Relaxed point defects in Cu2MgSiSe3S (Cm)

Each is one defect in a periodic cell, named by the atoms that it adds and removes. Nearby atoms may have rearranged, and its site needn't be the most stable one. Unless it was free, the lattice is the bulk crystal's, which may come from another functional.

One S vacancy (Cu12Mg6S5Se18Si6, charge +2), relaxed in r2SCAN:
47
Lattice="3.9057 -7.9372 -5.3565 4.0168 -7.9372 5.3457 -7.9224 -7.9372 0.0108" pbc="T T T"
S -0.276 -11.922 -4.088
Mg 1.837 -11.975 -2.857
Si -1.977 -11.879 -2.772
Si 1.05 -7.968 -2.011
Mg -0.941 -15.851 -1.867
Se 2.222 -9.817 -1.473
Se 2.188 -6.11 -1.459
Se -2.104 -18.066 -1.424
Se 1.98 -17.709 -1.387
Se 1.996 -14.092 -1.379
Se -1.994 -10.008 -1.437
Se -2.025 -5.84 -1.444
Se -2.08 -13.653 -1.344
Se 5.889 -13.732 -1.348
Se -5.834 -9.716 -1.348
Cu 0.112 -21.381 -0.476
Cu 0.091 -2.484 -0.459
Cu 0.135 -9.643 -0.31
Cu 0.099 -6.265 -0.292
Cu -0.073 -17.808 -0.084
Cu -0.034 -13.871 -0.056
Cu 3.895 -17.954 0.065
Cu -3.957 -13.778 0.144
Cu 3.91 -13.772 0.073
Cu -3.884 -10.014 0.057
Cu 4.012 -10.013 0.123
Cu -3.899 -5.853 0.071
S -0.299 -15.862 1.101
Se 0.196 -11.791 1.129
Se 0.164 -4.158 1.16
Se 0.163 -19.811 1.255
Se -3.797 -15.871 1.27
Se 4.145 -15.875 1.253
S -4.177 -11.88 1.286
S 3.739 -11.904 1.293
S -0.062 -7.963 1.277
Se -3.666 -7.935 1.254
Mg 1.808 -15.863 2.357
Mg -2.013 -11.901 2.49
Mg 5.839 -11.849 2.549
Si -1.8 -7.962 2.545
Si 2.008 -4.011 2.544
Si -1.933 -15.866 2.56
Si 1.99 -11.902 2.561
Mg 1.985 -7.959 2.644
Se -1.786 -14.038 3.928
Se 1.968 -10.125 4.013

One S vacancy (Cu12Mg6S5Se18Si6, charge -2), loosely relaxed in r2SCAN:
47
Lattice="3.9057 -7.9372 -5.3565 4.0168 -7.9372 5.3457 -7.9224 -7.9372 0.0108" pbc="T T T"
S -0.219 -11.923 -4.079
Mg -2.859 -15.862 -3.271
Si -1.984 -11.978 -2.797
Mg 1.913 -11.845 -2.767
Si 2.367 -7.935 -2.59
Se -2.039 -17.873 -1.483
Se -2.041 -13.852 -1.489
Se -5.851 -9.815 -1.48
Se 2.024 -14.036 -1.364
Se 6.004 -13.659 -1.358
Se -1.991 -10.123 -1.422
Se -1.978 -5.838 -1.385
Se 2.026 -17.69 -1.328
Se 1.892 -9.814 -1.22
Se 1.895 -6.051 -1.217
Cu 0.114 -22.607 -0.112
Cu -0.045 -14.039 -0.09
Cu 0.133 -1.226 -0.083
Cu -0.065 -17.876 -0.047
Cu -3.971 -13.729 0.014
Cu 3.954 -10.058 -0.013
Cu -3.946 -9.965 0.015
Cu -3.951 -5.886 0.034
Cu 4.031 -17.906 0.07
Cu 4.012 -13.847 0.059
Cu -0.095 -9.799 0.109
Cu -0.088 -5.927 0.141
Se 0.233 -20.058 1.11
Se -3.708 -15.87 1.218
S -0.101 -15.936 1.197
Se 0.203 -11.958 1.232
Se 0.186 -3.738 1.184
Se 4.404 -15.879 1.327
S -4.134 -11.857 1.295
S 3.804 -11.935 1.285
Se -3.825 -7.935 1.323
S -0.183 -7.898 1.331
Si -1.812 -15.904 2.52
Mg 2.09 -15.907 2.459
Mg 5.968 -12.006 2.516
Mg -2.016 -11.87 2.555
Si 2.072 -11.917 2.599
Si -5.896 -11.823 2.593
Si -1.944 -7.929 2.604
Mg 2.012 -7.907 2.632
Se -1.824 -14.063 3.866
Se 2.116 -10.091 4.006

One S vacancy (Cu12Mg6S5Se18Si6, charge +1, atomic moments summing to 0.7 μB), relaxed in r2SCAN:
47
Lattice="3.9057 -7.9372 -5.3565 4.0168 -7.9372 5.3457 -7.9224 -7.9372 0.0108" pbc="T T T"
S -0.275 -11.931 -4.094
Si -1.977 -11.897 -2.776
Mg 1.841 -11.926 -2.843
Mg -0.919 -15.852 -1.871
Si 0.86 -7.951 -1.918
Se -1.994 -10.028 -1.455
Se 2.186 -9.803 -1.498
Se 2.214 -6.122 -1.515
Se -2.002 -5.842 -1.454
Se -2.102 -18.054 -1.411
Se 1.973 -17.708 -1.385
Se 1.99 -14.073 -1.392
Se 5.882 -13.712 -1.362
Se -5.839 -9.721 -1.352
Se -2.07 -13.662 -1.339
Cu 0.104 -21.373 -0.48
Cu 0.079 -2.476 -0.46
Cu 0.101 -9.698 -0.271
Cu 0.116 -6.227 -0.27
Cu -0.074 -17.804 -0.074
Cu -0.029 -13.893 -0.048
Cu -3.88 -10.02 0.043
Cu 3.884 -17.958 0.066
Cu -3.994 -13.78 0.131
Cu 3.898 -13.762 0.068
Cu 3.952 -10.009 0.1
Cu -3.88 -5.855 0.057
S -0.262 -15.866 1.127
Se 0.188 -11.814 1.148
Se 4.216 -15.872 1.195
Se -3.648 -7.939 1.247
Se 0.171 -4.136 1.173
Se 0.157 -19.81 1.253
Se -3.783 -15.871 1.263
S -4.163 -11.877 1.285
S 3.741 -11.896 1.294
S -0.054 -7.97 1.299
Mg 1.911 -15.87 2.323
Mg -2.012 -11.907 2.505
Si -1.921 -15.868 2.558
Si -5.904 -11.923 2.551
Si 1.991 -11.911 2.557
Mg 5.832 -11.887 2.579
Si -1.782 -7.955 2.552
Mg 1.995 -7.955 2.645
Se -1.791 -14.047 3.94
Se 1.958 -10.131 4.005

One S vacancy (Cu12Mg6S5Se18Si6, charge -1, atomic moments summing to 0.5 μB), loosely relaxed in r2SCAN:
47
Lattice="3.9057 -7.9372 -5.3565 4.0168 -7.9372 5.3457 -7.9224 -7.9372 0.0108" pbc="T T T"
Cu -4.028 -14.673 -4.559
Cu 3.939 -9.145 -4.618
S -0.243 -11.924 -4.117
Mg -2.062 -15.895 -3.053
Si 2.178 -7.875 -3.14
Mg 1.916 -11.865 -2.866
Si -1.945 -11.991 -2.775
Se 2.025 -9.683 -1.531
Se 2 -6.153 -1.464
Se -1.939 -17.982 -1.425
Se 1.983 -17.712 -1.408
Se 1.976 -14.036 -1.448
Se -1.936 -13.823 -1.399
Se 5.977 -13.696 -1.357
Se -1.983 -10.153 -1.404
Se -1.997 -5.765 -1.392
Se -6.058 -9.739 -1.309
Cu -3.976 -13.78 -0.053
Cu -4.017 -10.078 -0.078
Cu 3.945 -10.023 -0.102
Cu 0.065 -9.748 -0.081
Cu 0.019 -5.978 -0.052
Cu -4.049 -5.852 -0.06
Cu -0.011 -17.85 0.027
Cu 3.967 -17.949 -0.048
Cu 0.03 -14.038 0.023
Cu 3.938 -13.764 -0.05
Se -3.654 -7.965 1.133
Se 0.206 -20.068 1.215
Se -3.75 -15.885 1.196
Se 4.087 -15.861 1.161
Se 0.233 -11.876 1.188
S 3.785 -11.879 1.239
S -0.114 -7.89 1.245
Se 0.254 -3.781 1.153
S -0.18 -15.939 1.297
S -4.124 -11.925 1.257
Si -1.863 -7.943 2.543
Si -1.93 -15.896 2.603
Mg 1.951 -15.89 2.562
Mg -2.004 -11.954 2.554
Si -5.846 -11.901 2.59
Si 2.079 -11.852 2.581
Mg 5.899 -11.892 2.583
Mg 1.982 -7.913 2.585
Se -2.065 -14.101 4.02
Se 2.112 -10.061 4.023

One Se vacancy (Cu12Mg6S6Se17Si6, charge +2), relaxed in r2SCAN:
47
Lattice="3.9057 -7.9372 -5.3565 4.0168 -7.9372 5.3457 -7.9224 -7.9372 0.0108" pbc="T T T"
S -0.182 -11.841 -4.051
S 3.641 -7.922 -4.082
Si -1.925 -11.884 -2.767
Mg 1.972 -11.833 -2.848
Si 1.89 -7.924 -2.836
Si 2.707 -15.857 -2.316
Mg -3.038 -15.907 -1.984
Se -1.832 -18.07 -1.409
Se 1.92 -17.716 -1.396
Se 1.825 -14.026 -1.439
Se 5.946 -13.78 -1.413
Se -1.865 -13.726 -1.409
Se -5.998 -9.741 -1.367
Se 2.009 -9.717 -1.379
Se 1.968 -6.11 -1.424
Se -1.952 -10.088 -1.317
Se -1.94 -5.772 -1.327
Cu -4.06 -10.524 -0.371
Cu -4.047 -5.334 -0.369
Cu 3.868 -13.872 -0.163
Cu 3.976 -17.98 -0.139
Cu -3.922 -13.788 -0.11
Cu 4.056 -10.102 -0.1
Cu -0.051 -21.923 0.026
Cu 0.046 -9.83 0.029
Cu 0.049 -6.02 0.043
Cu -0.052 -1.841 0.033
Cu 0.009 -17.749 0.107
Cu -0.044 -13.989 0.108
Se -3.627 -15.906 1.11
Se 0.259 -19.851 1.221
Se 4.073 -15.911 1.18
S 3.811 -11.978 1.181
Se 0.275 -11.908 1.217
S -0.092 -7.929 1.242
Se 0.259 -3.935 1.2
S -0.105 -15.874 1.309
S -4.094 -11.983 1.271
Mg 2.116 -7.938 2.434
Mg -1.947 -11.956 2.496
Mg 5.922 -11.873 2.494
Si -1.838 -15.876 2.575
Mg 1.954 -15.868 2.633
Si -5.834 -11.95 2.569
Si 2.133 -11.921 2.555
Se 2.089 -10.066 3.903
Se -1.979 -14.068 3.977

One Se vacancy (Cu12Mg6S6Se17Si6, charge -2), loosely relaxed in r2SCAN:
47
Lattice="3.9057 -7.9372 -5.3565 4.0168 -7.9372 5.3457 -7.9224 -7.9372 0.0108" pbc="T T T"
S 3.66 -7.965 -4.18
S -0.276 -12.029 -4.015
Mg -1.899 -15.596 -3.35
Mg 1.881 -12.065 -2.788
Si 1.988 -7.985 -2.815
Si -1.969 -11.899 -2.668
Se -1.94 -17.897 -1.564
Se 2.007 -14.254 -1.483
Se 2.042 -9.837 -1.45
Se -2.011 -13.8 -1.386
Se 5.933 -13.666 -1.354
Se 1.954 -6.156 -1.431
Se 2.094 -17.851 -1.34
Se -5.821 -9.702 -1.345
Se -2.03 -10.114 -1.234
Se -2.137 -5.87 -1.245
Cu 0.002 -17.803 -0.083
Cu 0.032 -14.081 -0.096
Cu 4.067 -10.102 -0.078
Cu 0.067 -9.833 -0.052
Cu 0.066 -1.925 -0.066
Cu 0.037 -21.916 -0.023
Cu -3.997 -13.778 0.009
Cu 3.894 -13.849 -0.03
Cu -0.048 -6.154 -0.02
Cu 3.999 -18.088 0.093
Cu -4.372 -6.111 0.207
Cu -3.545 -8.166 0.967
Se -3.75 -15.933 1.174
S -0.166 -15.932 1.237
Se 4.106 -15.944 1.234
Se 0.253 -11.983 1.154
S -4.23 -11.855 1.169
Se 0.184 -4.022 1.206
Se 0.212 -19.851 1.263
S 3.787 -11.968 1.274
S 0.091 -8.011 1.297
Mg -2.078 -11.838 2.356
Si -1.839 -8.204 2.392
Si -1.912 -15.906 2.54
Si -5.855 -11.881 2.541
Mg 1.896 -15.948 2.637
Si 2.039 -12.004 2.601
Mg 5.904 -11.849 2.585
Mg 2.083 -7.942 2.656
Se -2.017 -13.983 3.769
Se 2.054 -10.173 3.994

One Se vacancy (Cu12Mg6S6Se17Si6, charge +1, atomic moments summing to 0.6 μB), relaxed in r2SCAN:
47
Lattice="3.9057 -7.9372 -5.3565 4.0168 -7.9372 5.3457 -7.9224 -7.9372 0.0108" pbc="T T T"
S 3.64 -7.916 -4.086
S -0.174 -11.859 -4.022
Si -1.929 -11.908 -2.761
Mg 1.988 -11.89 -2.815
Si 1.882 -7.93 -2.843
Si 3.078 -15.859 -2.108
Mg -3.083 -15.904 -1.956
Se 1.828 -14.051 -1.494
Se -1.835 -18.051 -1.405
Se 1.903 -17.713 -1.432
Se 5.939 -13.759 -1.422
Se -1.876 -13.739 -1.386
Se -5.998 -9.733 -1.363
Se 2.017 -9.73 -1.4
Se 1.967 -6.103 -1.445
Se -1.953 -10.099 -1.331
Se -1.945 -5.769 -1.344
Cu -4.058 -10.531 -0.374
Cu -4.045 -5.319 -0.37
Cu 3.839 -13.844 -0.156
Cu 3.921 -18.031 -0.141
Cu -3.937 -13.788 -0.101
Cu 4.053 -10.087 -0.095
Cu -0.056 -21.915 0.015
Cu 0.045 -9.838 0.019
Cu 0.042 -6.01 0.021
Cu -0.059 -1.841 0.028
Cu 0.039 -17.74 0.095
Cu 0.012 -14.012 0.079
Se -3.667 -15.901 1.138
Se 0.253 -19.854 1.224
Se 4.068 -15.92 1.176
S 3.813 -11.96 1.194
Se 0.27 -11.916 1.202
S -0.138 -7.927 1.177
Se 0.262 -3.931 1.192
S -0.124 -15.877 1.305
S -4.093 -11.979 1.276
Mg 2.006 -7.94 2.412
Mg -1.936 -11.904 2.517
Si 2.119 -11.913 2.547
Mg 5.92 -11.863 2.493
Si -1.852 -15.868 2.574
Mg 1.946 -15.873 2.62
Si -5.837 -11.931 2.571
Se 2.074 -10.078 3.912
Se -1.979 -14.053 3.967

One Se vacancy (Cu12Mg6S6Se17Si6, charge -1, atomic moments summing to 0.5 μB), loosely relaxed in r2SCAN:
47
Lattice="3.9057 -7.9372 -5.3565 4.0168 -7.9372 5.3457 -7.9224 -7.9372 0.0108" pbc="T T T"
S 3.683 -7.972 -4.166
S -0.274 -12.009 -4.017
Mg -1.912 -15.722 -3.234
Mg 1.897 -11.993 -2.799
Si 2.002 -7.982 -2.807
Si -1.997 -11.901 -2.687
Se -1.942 -17.919 -1.55
Se 1.955 -14.2 -1.501
Se 2.029 -17.784 -1.397
Se -2.006 -13.813 -1.417
Se 5.926 -13.691 -1.366
Se 2.027 -9.812 -1.413
Se 1.979 -6.159 -1.418
Se -2.041 -10.098 -1.255
Se -5.767 -9.695 -1.27
Se -2.068 -5.875 -1.293
Cu -0.012 -17.772 -0.065
Cu 0.002 -14.062 -0.075
Cu 4.058 -10.096 -0.061
Cu 0.071 -1.927 -0.071
Cu 0.003 -21.918 0.002
Cu 3.974 -18.087 0.025
Cu -3.973 -13.808 0.02
Cu 3.884 -13.85 -0.045
Cu 0.026 -9.841 -0.039
Cu -0.012 -6.123 -0.025
Cu -4.16 -6.049 0.13
Cu -3.581 -8.347 0.789
Se 0.193 -19.837 1.247
Se 4.139 -15.953 1.204
Se -3.736 -15.94 1.224
Se 0.233 -11.975 1.174
S -4.181 -11.883 1.196
Se 0.206 -4.014 1.202
S -0.176 -15.911 1.255
S 3.791 -11.976 1.272
S -0.041 -7.993 1.266
Mg -2.059 -11.895 2.443
Si -1.938 -8.106 2.384
Si -5.836 -11.904 2.54
Mg 1.933 -15.95 2.579
Si -1.895 -15.914 2.589
Si 2.041 -11.982 2.586
Mg 5.907 -11.849 2.623
Mg 2.003 -7.945 2.605
Se -1.97 -14.029 3.896
Se 2.059 -10.157 3.976

One Mg vacancy (Cu12Mg5S6Se18Si6, charge -2), loosely relaxed in r2SCAN:
47
Lattice="3.9057 -7.9372 -5.3565 4.0168 -7.9372 5.3457 -7.9224 -7.9372 0.0108" pbc="T T T"
S -0.221 -11.9 -4.066
S 3.76 -7.94 -4.042
Mg 1.906 -11.912 -2.802
Si 2.052 -7.941 -2.831
Si -1.95 -11.956 -2.719
Se -1.976 -17.929 -1.495
Se -1.99 -13.818 -1.485
Se 2.005 -17.707 -1.403
Se 2.001 -14.074 -1.391
Se 5.975 -13.732 -1.37
Se -1.989 -10.086 -1.365
Se -5.933 -9.757 -1.357
Se 1.991 -9.754 -1.388
Se 1.989 -6.118 -1.412
Se -1.983 -5.794 -1.365
Cu -0.058 -17.748 -0.063
Cu -0.068 -13.996 -0.081
Cu 4.038 -10.047 -0.071
Cu 3.957 -17.957 -0.006
Cu 3.97 -13.777 -0.016
Cu -3.906 -13.744 -0.046
Cu -0.005 -9.807 -0.017
Cu 0.017 -6.065 -0.016
Cu 0.006 -21.952 0.053
Cu -3.951 -9.962 0.069
Cu -3.954 -5.896 0.08
Cu -0.023 -1.852 0.053
Se 0.237 -19.814 1.209
Se -3.736 -15.876 1.209
S -0.178 -15.878 1.248
Se 4.144 -15.873 1.227
Se 0.223 -11.927 1.195
Se 0.225 -3.986 1.23
S -4.146 -11.912 1.265
S 3.797 -11.898 1.254
Se -3.795 -7.932 1.338
S -0.125 -7.942 1.27
Mg -2.021 -11.914 2.521
Mg 5.945 -11.895 2.516
Si -1.914 -7.945 2.524
Si -1.895 -15.878 2.579
Mg 1.927 -15.886 2.553
Si -5.85 -11.859 2.64
Si 2.067 -11.915 2.567
Mg 1.985 -7.928 2.556
Se -1.906 -14.06 3.977
Se 2.053 -10.098 3.966

One Mg vacancy (Cu12Mg5S6Se18Si6, charge -1, atomic moments summing to 0.9 μB), loosely relaxed in r2SCAN:
47
Lattice="3.9057 -7.9372 -5.3565 4.0168 -7.9372 5.3457 -7.9224 -7.9372 0.0108" pbc="T T T"
S -0.224 -11.908 -4.061
S 3.768 -7.94 -4.029
Mg 1.908 -11.913 -2.797
Si 2.049 -7.943 -2.828
Si -1.952 -11.957 -2.717
Se -1.971 -17.931 -1.494
Se -1.983 -13.82 -1.478
Se 2.002 -17.708 -1.399
Se 1.995 -14.075 -1.389
Se 5.972 -13.726 -1.374
Se -1.988 -10.084 -1.363
Se -5.931 -9.761 -1.364
Se 1.989 -9.756 -1.388
Se 1.99 -6.115 -1.412
Se -1.982 -5.793 -1.364
Cu -0.062 -17.755 -0.062
Cu -0.066 -13.998 -0.067
Cu -3.896 -13.74 -0.053
Cu 4.047 -10.045 -0.081
Cu 3.961 -17.967 -0.003
Cu 3.972 -13.776 -0.017
Cu -0.003 -9.8 -0.016
Cu 0.02 -6.063 -0.016
Cu -0.009 -1.84 0.049
Cu 0.003 -21.965 0.05
Cu -3.946 -9.95 0.072
Cu -3.957 -5.899 0.078
Se 0.24 -19.823 1.202
Se -3.737 -15.872 1.206
Se 4.148 -15.878 1.218
Se 0.218 -11.923 1.191
S 3.788 -11.896 1.246
Se 0.22 -3.978 1.223
S -0.169 -15.883 1.255
S -4.149 -11.908 1.261
S -0.132 -7.938 1.27
Se -3.812 -7.93 1.353
Mg -2.021 -11.915 2.524
Mg 5.936 -11.899 2.509
Si -1.914 -7.948 2.531
Si -1.895 -15.881 2.576
Mg 1.938 -15.884 2.556
Si -5.858 -11.858 2.631
Si 2.064 -11.913 2.568
Mg 1.982 -7.928 2.555
Se -1.911 -14.062 3.975
Se 2.054 -10.094 3.967

One Si vacancy (Cu12Mg6S6Se18Si5, charge -4), relaxed in r2SCAN:
47
Lattice="3.9057 -7.9372 -5.3565 4.0168 -7.9372 5.3457 -7.9224 -7.9372 0.0108" pbc="T T T"
S 3.783 -7.939 -4.117
S -0.192 -11.98 -4.017
Mg -1.929 -15.866 -2.919
Si 2.042 -7.955 -2.821
Mg 1.927 -12.101 -2.673
Si -1.922 -11.939 -2.733
Se 2.033 -9.798 -1.476
Se 2.039 -6.105 -1.465
Se -1.965 -18.022 -1.376
Se 2.011 -14.138 -1.357
Se 5.935 -13.719 -1.379
Se -1.973 -10.086 -1.391
Se -5.946 -9.775 -1.414
Se -1.974 -5.803 -1.39
Se 1.991 -17.638 -1.34
Se -1.957 -13.754 -1.328
Cu 0.06 -6.096 -0.053
Cu 0.019 -21.928 -0.048
Cu 3.83 -18.075 0.019
Cu 0.089 -17.787 0.003
Cu 0.127 -13.952 0.016
Cu -3.967 -13.764 0.011
Cu 3.853 -13.684 -0.002
Cu 3.955 -10 -0.036
Cu 0.065 -9.744 -0.043
Cu -0.008 -1.889 -0.021
Cu -4.003 -9.902 0.06
Cu -4.019 -5.968 0.062
Se -3.802 -15.87 1.247
S -0.216 -15.886 1.246
Se 4.232 -15.876 1.164
Se 0.186 -11.851 1.242
S -0.108 -7.922 1.171
Se 0.227 -3.979 1.205
Se 0.228 -19.888 1.255
S -4.131 -11.886 1.265
S 3.781 -11.844 1.304
Se -3.701 -7.942 1.291
Mg 1.966 -15.88 2.453
Mg 5.916 -11.9 2.498
Mg 1.79 -7.945 2.483
Si -1.92 -15.864 2.563
Si -5.853 -11.902 2.581
Si 2.024 -11.893 2.591
Mg -2.017 -11.719 2.673
Se -1.925 -14.02 3.902
Se 2.007 -10.089 4.003

One Si vacancy (Cu12Mg6S6Se18Si5, charge -3, atomic moments summing to 0.8 μB), relaxed in r2SCAN:
47
Lattice="3.9057 -7.9372 -5.3565 4.0168 -7.9372 5.3457 -7.9224 -7.9372 0.0108" pbc="T T T"
S 3.778 -7.944 -4.123
S -0.202 -11.973 -4.041
Mg -1.936 -15.867 -2.932
Si 2.056 -7.975 -2.81
Mg 1.928 -12.145 -2.729
Si -1.925 -11.925 -2.738
Se 2.041 -9.835 -1.478
Se 2.048 -6.121 -1.458
Se -1.959 -18.019 -1.382
Se 5.936 -13.73 -1.383
Se -1.97 -10.092 -1.372
Se -5.955 -9.759 -1.41
Se -1.977 -5.8 -1.38
Se 1.992 -17.573 -1.323
Se 1.996 -14.177 -1.317
Se -1.962 -13.746 -1.347
Cu 0.067 -6.121 -0.052
Cu 0.016 -21.926 -0.04
Cu 3.832 -18.053 0.014
Cu 0.095 -17.771 0.01
Cu 0.112 -13.946 0.022
Cu -3.96 -13.752 0.017
Cu 3.865 -13.731 0.004
Cu 3.965 -10.005 -0.033
Cu 0.08 -9.724 -0.037
Cu -0.015 -1.898 -0.017
Cu -4.012 -9.893 0.058
Cu -4.039 -5.969 0.055
Se 0.224 -19.868 1.244
Se -3.793 -15.867 1.231
Se 4.232 -15.891 1.194
Se 0.194 -11.851 1.219
S -0.119 -7.927 1.204
Se 0.23 -3.996 1.2
S -0.22 -15.876 1.271
S -4.134 -11.871 1.265
S 3.782 -11.872 1.279
Se -3.696 -7.928 1.294
Mg 1.964 -15.885 2.495
Mg 5.912 -11.899 2.507
Mg 1.819 -7.949 2.468
Si -1.936 -15.846 2.573
Si -5.854 -11.906 2.588
Si 2.036 -11.908 2.588
Mg -2.019 -11.671 2.634
Se -1.941 -13.984 3.891
Se 2.01 -10.096 3.984

One interstitial S atom (Cu12Mg6S7Se18Si6, charge -2), relaxed in r2SCAN:
49
Lattice="3.9057 -7.9372 -5.3565 4.0168 -7.9372 5.3457 -7.9224 -7.9372 0.0108" pbc="T T T"
S -0.145 -11.923 -4.041
S 3.144 -7.21 -3.705
Mg -2.399 -15.796 -3.399
Si -1.913 -11.954 -2.795
Mg 1.851 -11.873 -2.639
Si 1.659 -7.846 -2.429
Se -5.728 -10.372 -1.877
Se -2.03 -17.791 -1.546
Se 1.941 -17.721 -1.451
Se -2.053 -13.845 -1.501
Se 1.899 -14.102 -1.372
Se -1.919 -5.837 -1.37
Se 5.967 -13.501 -1.275
Se -1.939 -10.187 -1.307
Se 1.939 -9.744 -1.226
Se 1.705 -6.078 -1.004
Cu 0.441 -21.597 -0.579
Cu 0.262 -2.254 -0.487
Cu -4.093 -10.069 -0.152
Cu -0.07 -17.675 -0.079
Cu 3.896 -17.976 0.002
Cu -0.14 -14.096 -0.027
Cu 3.874 -13.891 0.034
Cu -3.998 -13.814 -0.014
Cu 4.029 -10.043 0.015
Cu -3.956 -5.806 -0.03
Cu -0.049 -9.696 0.161
Cu -0.225 -5.953 0.364
Se 0.425 -19.812 1.009
Se 0.351 -11.934 1.036
Se -3.771 -7.963 1.105
S 3.852 -11.972 1.24
S -4.24 -11.901 1.224
Se -3.725 -15.888 1.26
S -0.248 -15.933 1.299
Se 0.092 -3.785 1.33
Se 3.938 -15.944 1.35
S -0.101 -7.897 1.48
Mg 6.184 -12.681 2.169
Mg -1.972 -11.667 2.168
Si 2.105 -11.993 2.518
Si -1.932 -7.946 2.548
Mg 1.746 -15.956 2.648
Si -5.914 -11.777 2.59
Si -1.977 -15.998 2.815
Mg 2.528 -7.903 3.129
Se -1.507 -13.713 3.489
Se 1.999 -10.246 3.988
S -3.15 -15.93 4.761

One interstitial S atom (Cu12Mg6S7Se18Si6, charge -1, atomic moments summing to 0.8 μB), loosely relaxed in r2SCAN:
49
Lattice="3.9057 -7.9372 -5.3565 4.0168 -7.9372 5.3457 -7.9224 -7.9372 0.0108" pbc="T T T"
S -0.152 -11.909 -4.056
S 3.338 -7.224 -3.649
Mg -2.271 -15.819 -3.124
Si -1.903 -11.933 -2.79
Mg 1.86 -11.874 -2.681
Si 1.746 -7.846 -2.477
Se -5.664 -10.331 -1.847
Se -2.004 -17.874 -1.468
Se 1.964 -17.68 -1.393
Se 1.919 -14.068 -1.354
Se -2.019 -13.781 -1.44
Se 5.932 -13.606 -1.364
Se -1.933 -10.135 -1.355
Se -1.954 -5.847 -1.382
Se 1.949 -9.753 -1.266
Se 1.719 -6.085 -1.041
Cu 0.289 -2.337 -0.545
Cu 0.322 -21.76 -0.39
Cu -4.032 -10.056 -0.119
Cu 3.951 -17.964 0.004
Cu -0.047 -17.637 -0.028
Cu -0.104 -14.053 0.007
Cu 3.922 -13.856 0.021
Cu -4.008 -13.775 -0.029
Cu 3.995 -10.057 0.006
Cu -3.948 -5.811 -0.004
Cu -0.03 -9.723 0.115
Cu -0.227 -5.95 0.291
Se 0.406 -19.792 1.022
Se 0.293 -11.916 1.103
Se -3.77 -7.958 1.143
Se -3.743 -15.876 1.187
S 3.831 -11.962 1.247
S -4.206 -11.893 1.24
S -0.274 -15.88 1.324
Se 4.038 -15.916 1.312
Se 0.123 -3.808 1.309
S -0.148 -7.901 1.414
Mg 6.145 -12.616 2.191
Mg -1.988 -11.674 2.289
Si 2.084 -11.991 2.532
Mg 1.797 -15.936 2.565
Si -5.889 -11.809 2.589
Si -1.943 -7.925 2.589
Mg 2.148 -7.937 2.72
Si -2.041 -15.986 2.78
Se -1.613 -13.74 3.647
Se 2.014 -10.21 3.955
S -3.239 -16.021 4.626

One interstitial S atom (Cu12Mg6S7Se18Si6, charge -3, atomic moments summing to 0.6 μB), relaxed in r2SCAN:
49
Lattice="3.9057 -7.9372 -5.3565 4.0168 -7.9372 5.3457 -7.9224 -7.9372 0.0108" pbc="T T T"
S -0.178 -11.908 -4.043
S 3.058 -7.25 -3.739
Mg -2.447 -15.789 -3.337
Si -1.957 -11.942 -2.811
Mg 1.829 -11.848 -2.662
Si 1.609 -7.86 -2.403
Se -5.78 -10.524 -1.876
Se -2.065 -17.814 -1.534
Se 1.957 -17.7 -1.516
Se -2.097 -13.829 -1.506
Se 1.946 -14.073 -1.44
Se -1.958 -5.805 -1.378
Se 5.954 -13.528 -1.255
Se -1.989 -10.182 -1.312
Se 1.96 -9.754 -1.216
Se 1.726 -6.116 -0.964
Cu 0.449 -21.644 -0.543
Cu 0.237 -2.254 -0.506
S -6.976 -8.028 -0.44
Cu -0.054 -17.705 -0.18
Cu -0.111 -14.024 -0.163
Cu -4.152 -10.093 -0.168
Cu -4.014 -5.777 -0.063
Cu 3.875 -17.949 0.004
Cu -3.987 -13.888 0.098
Cu 3.86 -13.936 0.058
Cu 4.043 -10.011 0.105
Cu -0.075 -9.699 0.099
Cu -0.253 -5.921 0.324
Se 0.399 -19.81 0.989
Se 0.358 -11.916 1.006
S -0.151 -15.889 1.08
Se -3.843 -7.95 1.102
S 3.831 -11.992 1.234
S -4.272 -11.919 1.235
Se 0.076 -3.788 1.329
Se 3.856 -15.959 1.413
Se -3.568 -15.91 1.383
S -0.191 -7.89 1.38
Mg -1.977 -11.603 2.086
Mg 6.168 -12.744 2.174
Si 2.091 -11.968 2.509
Si -1.972 -7.924 2.481
Si -5.934 -11.801 2.6
Mg 1.609 -15.934 2.675
Si -1.656 -16.013 2.9
Mg 2.954 -7.904 3.434
Se -1.556 -13.589 3.46
Se 1.977 -10.202 3.977

One interstitial Se atom (Cu12Mg6S6Se19Si6, charge -2), loosely relaxed in r2SCAN:
49
Lattice="3.9057 -7.9372 -5.3565 4.0168 -7.9372 5.3457 -7.9224 -7.9372 0.0108" pbc="T T T"
S -0.137 -11.925 -4.044
S 3.198 -7.162 -3.586
Mg -2.332 -15.802 -3.23
Mg 2.183 -4.764 -3.131
Si -1.911 -11.944 -2.803
Mg 1.836 -11.889 -2.616
Si 1.672 -7.847 -2.394
Se -5.727 -10.415 -1.886
Se -2.006 -17.849 -1.484
Se 1.976 -17.718 -1.435
Se -2.033 -13.802 -1.449
Se 5.998 -13.608 -1.363
Se -1.942 -5.813 -1.383
Se 1.94 -14.113 -1.343
Se -1.958 -10.161 -1.332
Se 1.961 -9.757 -1.214
Se 1.686 -6.091 -0.949
Cu 0.433 -21.529 -0.603
Cu 0.255 -2.36 -0.543
Se -7.065 -8.003 -0.396
Cu -0.03 -17.67 -0.051
Cu -4.1 -10.068 -0.146
Cu 3.97 -17.986 -0.012
Cu -0.111 -14.088 -0.015
Cu 3.972 -13.905 0.01
Cu -4.007 -13.824 0.025
Cu -3.982 -5.8 -0.043
Cu 4.035 -10.047 0.055
Cu -0.056 -9.719 0.105
Cu -0.271 -5.884 0.351
Se 0.424 -19.802 1.012
Se 0.353 -11.921 1.029
Se -3.768 -7.957 1.131
S 3.87 -11.999 1.235
S -4.25 -11.892 1.222
Se -3.73 -15.894 1.286
S -0.248 -15.924 1.31
Se 3.985 -15.954 1.354
S -0.178 -7.89 1.385
Se 0.071 -3.767 1.362
Mg -1.983 -11.644 2.153
Si 2.112 -11.976 2.5
Mg 1.771 -15.932 2.617
Si -5.915 -11.804 2.597
Si -1.959 -7.947 2.575
Mg 2.05 -7.909 2.652
Si -1.962 -16 2.837
Se -1.524 -13.679 3.464
Se 2.032 -10.181 3.916
